Relaxed point defects in CdIn2O2Br4 (P21/c)

Each is one defect in a periodic cell, named by the atoms that it adds and removes. Nearby atoms may have rearranged, and its site needn't be the most stable one. Unless it was free, the lattice is the bulk crystal's, which may come from another functional.

Zn in place of one In atom (Br32Cd8In15O16Zn, charge -1), loosely relaxed in r2SCAN+rVV10:
72
Lattice="0.2347 8.0592 -7.1819 0.2347 -8.0592 -7.1819 -15.2985 0 -0.0871" pbc="T T T"
O -14.529 -0.958 -13.545
Zn -13.997 1.009 -13.522
Br -5.751 0.035 -11.97
In -0.612 -0.985 -11.727
Br -12.032 0.791 -11.726
O -0.004 1.011 -11.667
Cd -7.304 -2.014 -10.817
Cd -7.318 2.016 -10.823
Br -2.63 -4.843 -9.981
O -14.637 -1.025 -9.952
Br -2.642 -0.824 -9.968
In -13.946 0.996 -9.996
O -14.627 3.018 -9.953
Br -2.63 3.224 -9.965
In -13.964 -3.031 -9.934
In -13.958 5.028 -9.934
Br -8.859 -4.057 -9.667
Br -8.867 -0.036 -9.67
Br -8.862 4 -9.664
Br -5.871 -6.079 -8.382
Br -5.862 -2.053 -8.374
Br -5.865 1.982 -8.381
Br -5.867 6.018 -8.381
In -0.727 -5.068 -8.091
O -0.073 -3.04 -8.093
Br -12.057 -2.798 -8.072
In -0.715 -1.013 -8.117
O -0.034 0.996 -8.096
Br -12.048 1.215 -8.098
In -0.708 3.008 -8.118
O -0.068 5.034 -8.094
Br -12.05 5.229 -8.069
Br -12.145 -6.836 -8.015
Cd -7.437 -8.052 -7.226
Cd -7.427 -4.032 -7.225
Cd -7.426 0.002 -7.234
Cd -7.42 4.035 -7.228
Br -2.796 -5.191 -6.382
O -14.763 -5.082 -6.361
Br -2.741 -1.187 -6.378
O -14.73 -1.02 -6.365
Br -2.738 2.78 -6.385
O -14.729 3.039 -6.364
Br -2.786 6.805 -6.379
In -14.09 -3.073 -6.346
In -14.049 1.009 -6.343
In -14.09 5.091 -6.341
Br -8.99 -6.002 -6.076
Br -8.978 -1.978 -6.077
Br -8.976 2.058 -6.074
Br -8.979 6.076 -6.075
Br -5.988 -3.99 -4.783
Br -5.982 0.034 -4.79
Br -5.976 4.065 -4.79
In -0.845 -5.054 -4.545
Br -12.171 -3.224 -4.492
O -0.185 -3.026 -4.502
In -0.824 -1.001 -4.52
Br -12.163 0.793 -4.472
O -0.147 1.01 -4.5
In -0.829 3.018 -4.522
Br -12.176 4.811 -4.491
O -0.19 5.046 -4.505
Cd -7.545 -2.01 -3.634
Cd -7.543 2.016 -3.637
O -14.861 -1.023 -2.773
Br -2.866 -0.831 -2.801
O -14.868 3.02 -2.777
In -14.18 1 -2.686
Br -9.103 -0.032 -2.484
In -0.961 -0.997 -0.91
O -0.348 0.997 -0.931

Zn in place of one In atom (Br32Cd8In15O16Zn, charge +1, atomic moments summing to 1.7 μB), relaxed in r2SCAN+rVV10:
72
Lattice="0.2347 8.0592 -7.1819 0.2347 -8.0592 -7.1819 -15.2985 0 -0.0871" pbc="T T T"
O -14.558 -0.94 -13.542
Zn -14.191 0.998 -13.529
Br -5.723 0.042 -11.972
Br -12.019 0.89 -11.85
Br -11.921 -3.097 -11.664
In -0.664 -1.033 -11.696
O 0.005 0.999 -11.707
Cd -7.297 -2.003 -10.838
Cd -7.293 2.034 -10.835
Br -2.624 -4.81 -10.001
O -14.642 -1.028 -9.96
Br -2.633 -0.782 -9.954
In -13.981 0.99 -9.968
O -14.646 3.004 -9.96
O -14.639 -5.055 -9.941
In -13.933 -3.04 -9.929
Br -2.635 3.256 -9.948
In -13.938 5.016 -9.93
Br -8.862 -4.045 -9.676
Br -8.889 -0.012 -9.719
Br -8.866 4.014 -9.672
Br -5.849 -6.054 -8.388
Br -5.86 -2.015 -8.386
Br -5.86 1.991 -8.379
Br -5.854 6.029 -8.391
Br -12.026 1.069 -8.153
In -0.778 -5.038 -8.121
Br -12.037 -2.971 -8.064
O -0.034 -3.048 -8.069
In -0.713 -1.021 -8.095
O -0.027 0.993 -8.086
In -0.72 3.007 -8.096
O -0.039 5.032 -8.07
Br -12.044 5.151 -8.067
Br -12.159 -7.032 -7.862
Cd -7.41 -8.037 -7.223
Cd -7.414 -4.014 -7.233
Cd -7.441 0.02 -7.236
Cd -7.416 4.046 -7.235
Br -2.782 -5.214 -6.372
O -14.784 -5.119 -6.363
Br -2.728 -1.218 -6.379
O -14.696 -1.02 -6.358
Br -2.727 2.776 -6.379
O -14.701 3.027 -6.362
Br -2.777 6.781 -6.372
In -14.046 -3.07 -6.338
In -14.037 1.004 -6.337
In -14.047 5.073 -6.338
Br -8.99 -5.989 -6.087
Br -8.995 -1.968 -6.089
Br -8.997 2.067 -6.085
Br -8.981 6.087 -6.093
Br -5.971 -3.976 -4.791
Br -5.981 0.037 -4.782
Br -5.967 4.068 -4.801
In -0.9 -5.03 -4.515
Br -12.16 -3.184 -4.483
O -0.153 -3.042 -4.522
In -0.83 -1.015 -4.538
O -0.14 0.998 -4.501
In -0.829 3.012 -4.537
O -0.152 5.038 -4.518
Br -12.147 0.948 -4.385
Cd -7.55 -2 -3.637
Cd -7.536 2.032 -3.638
O -14.879 -1.031 -2.765
Br -2.867 -0.784 -2.813
In -14.217 0.986 -2.707
Br -9.124 -0.003 -2.468
In -1.017 -1.039 -0.94
O -0.348 0.991 -0.887

Zn in place of one In atom (Br32Cd8In15O16Zn, atomic moments summing to 0.8 μB), loosely relaxed in r2SCAN+rVV10:
72
Lattice="0.2347 8.0592 -7.1819 0.2347 -8.0592 -7.1819 -15.2985 0 -0.0871" pbc="T T T"
O -14.557 -0.951 -13.567
Br -5.741 0.019 -11.959
Br -11.931 -3.091 -11.671
In -0.624 -0.997 -11.729
Br -11.903 0.937 -11.663
O 0.055 1.016 -11.725
Cd -7.282 -2.042 -10.82
Cd -7.298 1.999 -10.817
O -14.646 -5.026 -9.958
Br -2.648 -4.792 -10.002
O -14.623 -1.005 -9.971
Br -2.616 -0.762 -9.976
In -13.941 1.008 -9.977
O -14.623 3.018 -9.969
Br -2.619 3.176 -9.976
In -13.949 -3.022 -9.941
In -13.952 5.038 -9.936
Br -8.838 -4.08 -9.667
Br -8.843 -0.06 -9.674
Br -8.855 3.975 -9.664
Br -5.855 -6.098 -8.383
Br -5.845 -2.067 -8.38
Br -5.863 1.96 -8.369
Br -5.866 5.995 -8.382
In -0.775 -5.022 -8.117
Br -12.046 -2.955 -8.077
O -0.057 -3.011 -8.094
In -0.705 -0.991 -8.121
O -0.013 1.012 -8.094
Br -12.023 1.081 -8.057
In -0.708 3.016 -8.119
O -0.062 5.037 -8.095
Br -12.051 5.148 -8.075
Br -12.224 -7.003 -7.811
Cd -7.396 -4.045 -7.224
Cd -7.406 -0.022 -7.222
Cd -7.417 4.012 -7.223
Cd -7.407 8.043 -7.221
Zn -14.395 -7.041 -6.38
Br -2.801 -5.165 -6.385
O -14.782 -5.066 -6.388
Br -2.741 -1.148 -6.41
O -14.72 -0.999 -6.356
Br -2.735 2.826 -6.397
O -14.721 3.045 -6.359
In -14.077 5.098 -6.35
Br -2.795 6.843 -6.381
In -14.076 -3.05 -6.349
In -14.06 1.022 -6.318
Br -8.956 -6.022 -6.086
Br -8.959 -1.997 -6.083
Br -8.966 2.025 -6.061
Br -8.959 6.062 -6.076
Br -5.982 -4.008 -4.772
Br -5.986 0.006 -4.773
Br -5.968 4.035 -4.794
In -0.857 -5.03 -4.55
Br -12.172 -3.118 -4.484
O -0.174 -3.021 -4.517
In -0.85 -1.001 -4.537
O -0.177 1.019 -4.502
In -0.847 3.039 -4.536
O -0.173 5.056 -4.516
Br -12.175 0.974 -4.356
Cd -7.549 -2.031 -3.626
Cd -7.529 1.992 -3.627
O -14.883 -1.017 -2.779
Br -2.895 -0.909 -2.826
In -14.263 1.008 -2.684
Br -9.106 -0.043 -2.461
O -0.43 1.012 -0.964
In -1.012 -1.012 -0.937
